Relaxed surfaces of Ga3AlSb4 (P-43m)

Miller indices refer to the conventional cell with roughly a = 6.2 Å. A slab's termination, or an adsorbate's site, needn't be the most stable one. Unless it was free, the lattice is the bulk crystal's, which may come from another functional.

A (100) slab with N added as an adsorbate (2 Al, 6 Ga, 1 N and 8 Sb atoms, net moment 1 μB), relaxed in RPBE with the first 11 atoms held:
17
Lattice="6.2844 0 0 0 6.2844 0 0 0 26.8489" pbc="T T F"
Ga 3.142 0 7.255
Sb 4.95 1.807 7.346
Sb 1.334 4.477 7.346
Al 0 0 9.003
Ga 3.142 3.142 9.027
Sb 1.575 1.554 10.604
Sb 4.71 4.731 10.604
Ga 3.142 0 12.193
Ga 0 3.142 12.156
Sb 4.731 1.575 13.745
Sb 1.554 4.71 13.745
N 5.965 1.149 15.276
Ga 3.227 3.207 15.37
Al 0.385 5.864 15.869
Ga 0.157 2.421 16.636
Sb 2.424 1.137 17.16
Sb 4.853 4.395 17.28

A (100) slab with N added as an adsorbate (2 Al, 6 Ga, 1 N and 8 Sb atoms), relaxed in RPBE with the first 11 atoms held:
17
Lattice="6.2844 0 0 0 6.2844 0 0 0 26.8489" pbc="T T F"
Ga 3.142 0 7.255
Sb 4.95 1.807 7.346
Sb 1.334 4.477 7.346
Al 0 0 9.003
Ga 3.142 3.142 9.027
Sb 1.575 1.554 10.604
Sb 4.71 4.731 10.604
Ga 3.142 0 12.193
Ga 0 3.142 12.156
Sb 4.731 1.575 13.745
Sb 1.554 4.71 13.745
Al 0.096 0.015 15.324
Ga 3.159 3.249 15.303
Sb 1.804 1.446 17.003
Sb 4.61 4.899 16.994
N 3.641 0.466 17.455
Ga 5.038 1.838 17.514

A (100) slab with N added as an adsorbate (2 Al, 6 Ga, 1 N and 8 Sb atoms, net moment 0.3 μB), relaxed in RPBE with the first 11 atoms held:
17
Lattice="6.2844 0 0 0 6.2844 0 0 0 26.8489" pbc="T T F"
Ga 3.142 0 7.255
Sb 4.95 1.807 7.346
Sb 1.334 4.477 7.346
Al 0 0 9.003
Ga 3.142 3.142 9.027
Sb 1.575 1.554 10.604
Sb 4.71 4.731 10.604
Ga 3.142 0 12.193
Ga 0 3.142 12.156
Sb 4.731 1.575 13.745
Sb 1.554 4.71 13.745
Al 0.1 0.098 15.325
Ga 3.067 3.075 15.324
Sb 4.468 4.97 16.73
Sb 2.027 1.131 17.029
Ga 0.257 2.828 17.91
N 5.36 4.096 18.31

A (100) slab (2 Al, 6 Ga and 8 Sb atoms), relaxed in RPBE with the first 11 atoms held:
16
Lattice="6.2844 0 0 0 6.2844 0 0 0 26.8489" pbc="T T F"
Ga 3.142 0 7.255
Sb 4.95 1.807 7.346
Sb 1.334 4.477 7.346
Al 0 0 9.003
Ga 3.142 3.142 9.027
Sb 1.575 1.554 10.604
Sb 4.71 4.731 10.604
Ga 3.142 0 12.193
Ga 0 3.142 12.156
Sb 4.731 1.575 13.745
Sb 1.554 4.71 13.745
Ga 3.145 3.145 15.321
Al 0.001 6.283 15.347
Sb 1.813 1.332 16.999
Sb 4.492 4.936 17.005
Ga 0.009 3.131 17.091

A (320) slab (7 Al, 21 Ga and 28 Sb atoms), relaxed in r2SCAN+rVV10 with the first 24 atoms held:
56
Lattice="6.119 0 0 0 22.0624 0 0 0 27.4264" pbc="T T F"
Ga 3.06 10.183 11.383
Ga 0 21.214 11.383
Sb 4.585 1.267 11.806
Sb 1.534 12.305 11.801
Al 0 3.394 12.231
Ga 3.06 14.425 12.231
Sb 4.585 5.522 12.657
Sb 1.534 16.546 12.662
Ga 0 7.637 13.08
Ga 3.06 18.668 13.08
Sb 4.585 9.752 13.503
Sb 1.534 20.791 13.498
Ga 3.06 0.849 13.928
Al 0 11.88 13.928
Sb 1.534 2.969 14.359
Sb 4.585 14.007 14.354
Ga 3.06 5.091 14.777
Ga 0 16.123 14.777
Sb 1.534 7.214 15.195
Sb 4.585 18.238 15.2
Ga 3.06 9.334 15.626
Al 0 20.365 15.626
Sb 4.585 0.43 16.051
Sb 1.534 11.454 16.056
Sb 4.368 2.165 7.42
Sb 4.271 6.56 8.132
Ga 5.473 4.305 8.498
Sb 4.291 10.73 9.04
Al 0.005 1.291 9.109
Sb 1.601 21.32 9.157
Al 5.613 8.502 9.351
Ga 3.016 1.505 9.648
Ga 1.997 18.491 9.767
Sb 4.357 14.935 9.853
Sb 1.465 3.763 10.041
Ga 5.656 12.678 10.152
Ga 3.117 5.967 10.475
Al 5.937 16.889 10.71
Sb 4.488 19.112 10.846
Sb 1.52 8.038 10.957
Ga 0.028 2.516 16.543
Ga 3.063 13.592 16.557
Ga 2.524 17.858 16.82
Sb 4.639 4.663 16.856
Sb 1.294 15.578 17.061
Al 0.096 6.744 17.399
Ga 2.531 0.117 17.67
Sb 4.767 8.916 17.651
Sb 1.277 19.899 17.944
Ga 6.103 11.184 18.214
Ga 2.621 4.418 18.524
Sb 1.317 2.134 18.842
Sb 4.13 12.874 18.915
Ga 2.695 8.732 19.213
Sb 1.434 6.441 19.696
Sb 2.04 11.123 20.016

A (311) slab (6 Al, 18 Ga and 24 Sb atoms), relaxed in r2SCAN+rVV10 with the first 16 atoms held:
48
Lattice="8.6536 0 0 4.3268 14.3503 0 0 0 23.9727" pbc="T T F"
Al 4.327 6.523 10.83
Ga 8.654 6.523 10.83
Ga 6.49 13.698 10.83
Ga 10.817 13.698 10.83
Sb 2.17 1.955 11.287
Sb 6.484 1.955 11.287
Sb 4.327 9.14 11.292
Sb 8.654 9.128 11.298
Ga 4.327 2.609 12.675
Al 8.654 2.609 12.675
Ga 6.49 9.784 12.675
Ga 10.817 9.784 12.675
Sb 4.327 5.215 13.143
Sb 8.654 5.226 13.137
Sb 6.484 12.392 13.132
Sb 10.823 12.392 13.132
Sb 4.344 2.872 7.34
Sb 8.618 2.859 7.326
Sb 6.461 9.993 7.341
Sb 10.824 10.021 7.375
Ga 3.384 0.533 7.819
Ga 9.878 7.678 7.839
Al 0.854 0.493 7.854
Ga 7.376 7.647 7.864
Ga 6.487 3.119 8.873
Ga 2.147 3.23 8.853
Ga 4.336 10.297 8.876
Al 8.624 10.432 8.882
Sb 2.168 5.829 9.47
Sb 6.485 5.771 9.48
Sb 4.31 12.951 9.477
Sb 8.668 13.046 9.474
Ga 2.123 5.634 14.586
Ga 6.54 5.788 14.608
Ga 4.291 12.783 14.591
Al 8.701 12.975 14.622
Sb 8.651 1.097 14.928
Sb 10.824 8.282 14.928
Sb 4.326 1.362 15.074
Sb 6.495 8.519 15.07
Ga 2.032 2.391 15.917
Ga 6.618 2.41 15.904
Al 4.206 9.58 15.926
Ga 8.78 9.578 15.889
Sb 1.464 4.667 17.02
Sb 7.187 4.689 17.004
Sb 9.348 11.838 17.017
Sb 3.622 11.868 17.042

A (210) slab (4 Al, 12 Ga and 16 Sb atoms), relaxed in r2SCAN+rVV10 with the first 14 atoms held:
32
Lattice="6.119 0 0 0 13.6825 0 0 0 26.5943" pbc="T T F"
Al 0 2.737 11.245
Ga 3.06 9.578 11.245
Sb 4.585 4.795 11.931
Sb 1.534 11.632 11.923
Ga 3.06 0 12.613
Ga 0 6.841 12.613
Sb 1.534 2.05 13.303
Sb 4.585 8.888 13.295
Ga 3.06 4.105 13.981
Al 0 10.946 13.981
Sb 1.534 6.159 14.659
Sb 4.585 13.004 14.667
Ga 0 1.368 15.35
Ga 3.06 8.21 15.35
Sb 1.215 13.206 7.653
Ga 3.014 11.592 8.386
Sb 1.27 3.578 9.004
Ga 2.544 1.319 9.088
Sb 4.768 9.943 9.145
Ga 6.056 12.207 9.862
Ga 2.572 5.403 10.371
Sb 1.325 7.693 10.418
Sb 4.6 0.646 10.574
Sb 1.527 10.288 16.044
Sb 4.389 3.253 16.173
Al 5.632 5.549 16.225
Ga 2.982 12.434 16.737
Sb 1.674 0.985 17.469
Ga 5.568 9.628 17.533
Sb 4.294 7.369 17.592
Al 6.057 12.883 17.985
Sb 4.231 11.418 18.962
